Relaxed structures from a DFT study of Be on Zn's site at the intrinsic stacking fault on (111) in ZnSe (F-43m)

They can include metastable forms and reference structures, such as a clean host or a free molecule. Learned potentials proposed many of the starting structures, and made any amorphous part.

A guest at one site (BeSe96Zn95), relaxed in r2SCAN:
192
Lattice="12.0207 -6.9402 0 0 13.8803 0 0 0 26.1967" pbc="T T T"
Se 0 0.001 2.27
Se 6.009 -3.469 2.438
Se 10.016 -3.473 2.438
Se 4.004 0.003 2.438
Se 8.014 0.001 2.436
Se 2.004 3.467 2.438
Se 6.011 3.471 2.438
Se 10.021 3.472 2.438
Se 0 6.94 2.438
Se 4.007 6.941 2.436
Se 8.016 6.943 2.438
Se 2 10.412 2.438
Zn 1.977 -1.141 3.211
Zn 0 2.284 3.211
Zn 10.043 5.799 3.211
Zn 8.012 -4.625 3.257
Zn 6.009 -1.155 3.253
Zn 10.017 -1.158 3.253
Zn 4.008 2.315 3.257
Zn 8.016 2.315 3.253
Zn 2.003 5.782 3.253
Zn 6.012 5.785 3.253
Zn 0 9.252 3.257
Zn 4.005 9.255 3.253
Se 8.013 -4.625 5.711
Se 6.008 -1.154 5.707
Se 10.016 -1.159 5.707
Se 1.991 -1.149 5.675
Se 0 2.299 5.675
Se 4.008 2.315 5.711
Se 8.017 2.315 5.707
Se 2.004 5.781 5.707
Se 6.013 5.787 5.707
Se 10.03 5.791 5.675
Se 0 9.253 5.711
Se 4.004 9.255 5.707
Zn 10.02 -5.784 6.518
Zn 3.994 -2.305 6.51
Zn 8.011 -2.312 6.527
Zn 2.001 1.156 6.518
Zn 6.013 1.16 6.527
Zn 10.018 1.154 6.527
Zn 0 4.613 6.51
Zn 4.01 4.628 6.527
Zn 8.027 4.635 6.51
Zn 2.003 8.094 6.527
Zn 6.008 8.1 6.527
Zn 0 11.571 6.518
Se 10.019 -5.784 8.973
Se 4.002 -2.31 8.969
Se 8.013 -2.312 8.981
Se 2.002 1.157 8.973
Se 6.011 1.158 8.981
Se 10.018 1.156 8.981
Se 0 4.621 8.969
Se 4.008 4.628 8.981
Se 8.019 4.631 8.969
Se 2.003 8.096 8.982
Se 6.01 8.098 8.981
Se 0 11.569 8.973
Zn 6.005 -3.466 9.8
Zn 10.018 -3.471 9.802
Zn 0 0.001 9.802
Zn 4.006 0.001 9.802
Zn 8.014 0.001 9.806
Zn 2.003 3.469 9.802
Zn 6.016 3.474 9.8
Zn 10.019 3.472 9.802
Zn 0 6.934 9.8
Zn 4.007 6.941 9.806
Zn 8.015 6.941 9.802
Zn 2.003 10.412 9.802
Se 6.008 -3.468 12.262
Se 10.018 -3.47 12.263
Se 0 0.001 12.263
Se 4.006 0 12.263
Se 8.014 0.001 12.266
Se 2.003 3.47 12.263
Se 6.012 3.472 12.262
Se 10.017 3.471 12.263
Se 0 6.938 12.262
Se 4.007 6.941 12.266
Se 8.014 6.94 12.263
Se 2.004 10.412 12.263
Zn 10.017 -5.783 13.091
Zn 4.007 -2.313 13.094
Zn 8.013 -2.314 13.09
Zn 2.004 1.157 13.091
Zn 6.01 1.158 13.09
Zn 10.019 1.157 13.09
Zn 0 4.627 13.094
Zn 4.007 4.626 13.09
Zn 8.014 4.628 13.094
Zn 2.002 8.098 13.09
Zn 6.011 8.099 13.09
Zn 0 11.567 13.091
Se 10.017 -5.783 15.551
Se 4.009 -2.314 15.555
Se 8.014 -2.314 15.55
Se 2.004 1.157 15.551
Se 6.009 1.157 15.55
Se 10.018 1.158 15.55
Se 0 4.63 15.555
Se 4.006 4.626 15.55
Se 8.012 4.626 15.555
Se 2.003 8.098 15.55
Se 6.011 8.098 15.55
Se 0 11.567 15.551
Zn 6.014 -3.471 16.378
Zn 10.017 -3.47 16.375
Zn 0 0.001 16.372
Zn 4.007 0.001 16.375
Zn 8.014 0.001 16.369
Zn 2.004 3.471 16.375
Zn 6.007 3.469 16.378
Zn 10.017 3.471 16.375
Zn 0 6.945 16.378
Zn 4.007 6.941 16.369
Zn 8.014 6.941 16.375
Zn 2.003 10.411 16.375
Se 6.02 -3.475 18.834
Se 10.018 -3.468 18.83
Se 0 0.001 18.827
Se 4.008 -0.001 18.83
Se 8.014 0.001 18.823
Se 2.003 3.472 18.83
Se 6.001 3.465 18.834
Se 10.016 3.471 18.83
Se 4.007 6.941 18.823
Se 8.013 6.939 18.83
Se 0 6.952 18.834
Se 2.005 10.411 18.83
Zn 2.003 -1.156 19.647
Zn 6.013 -1.159 19.645
Zn 10.018 -1.152 19.645
Zn 0 2.314 19.647
Zn 8.01 2.313 19.645
Zn 2.002 5.788 19.645
Zn 6.007 5.781 19.645
Zn 10.018 5.784 19.647
Zn 4.011 9.253 19.645
Zn 8.024 -4.632 19.664
Zn 3.997 2.308 19.664
Zn 0 9.266 19.664
Se 8.037 -4.64 22.124
Se 2.005 -1.157 22.102
Se 6.017 -1.161 22.099
Se 10.018 -1.148 22.099
Se 0 2.316 22.102
Se 3.983 2.3 22.124
Se 8.006 2.311 22.099
Se 2.002 5.792 22.099
Se 6.004 5.779 22.099
Se 10.015 5.783 22.102
Se 0 9.282 22.124
Se 4.014 9.251 22.099
Zn 4.011 -2.315 22.913
Zn 8.021 -2.317 22.92
Zn 6.002 1.153 22.92
Zn 10.018 1.166 22.92
Zn 0 4.632 22.913
Zn 3.999 4.623 22.92
Zn 8.01 4.625 22.913
Zn 2.003 8.106 22.92
Zn 6.018 8.094 22.92
Zn 10.044 -5.799 22.958
Zn 1.976 1.141 22.958
Zn 0 11.6 22.958
Se 10.153 -5.861 25.424
Se 4.011 -2.315 25.366
Se 8.037 -2.33 25.373
Se 1.867 1.079 25.424
Se 5.983 1.146 25.373
Se 10.02 1.186 25.373
Se 0 4.633 25.366
Se 3.983 4.61 25.373
Se 8.009 4.625 25.366
Se 2 8.127 25.373
Se 6.037 8.086 25.373
Se 0 11.725 25.424
Zn 6.018 -3.474 26.181
Zn 10.043 -3.511 26.182
Be 0 0.001 26.184
Zn 3.957 -0.002 26.182
Zn 8.014 0.001 26.179
Zn 1.977 3.43 26.182
Zn 6.002 3.466 26.181
Zn 10.04 3.514 26.182
Zn 4.007 6.941 26.178
Zn 8.063 6.939 26.182
Zn 0 6.95 26.181
Zn 1.981 10.455 26.183
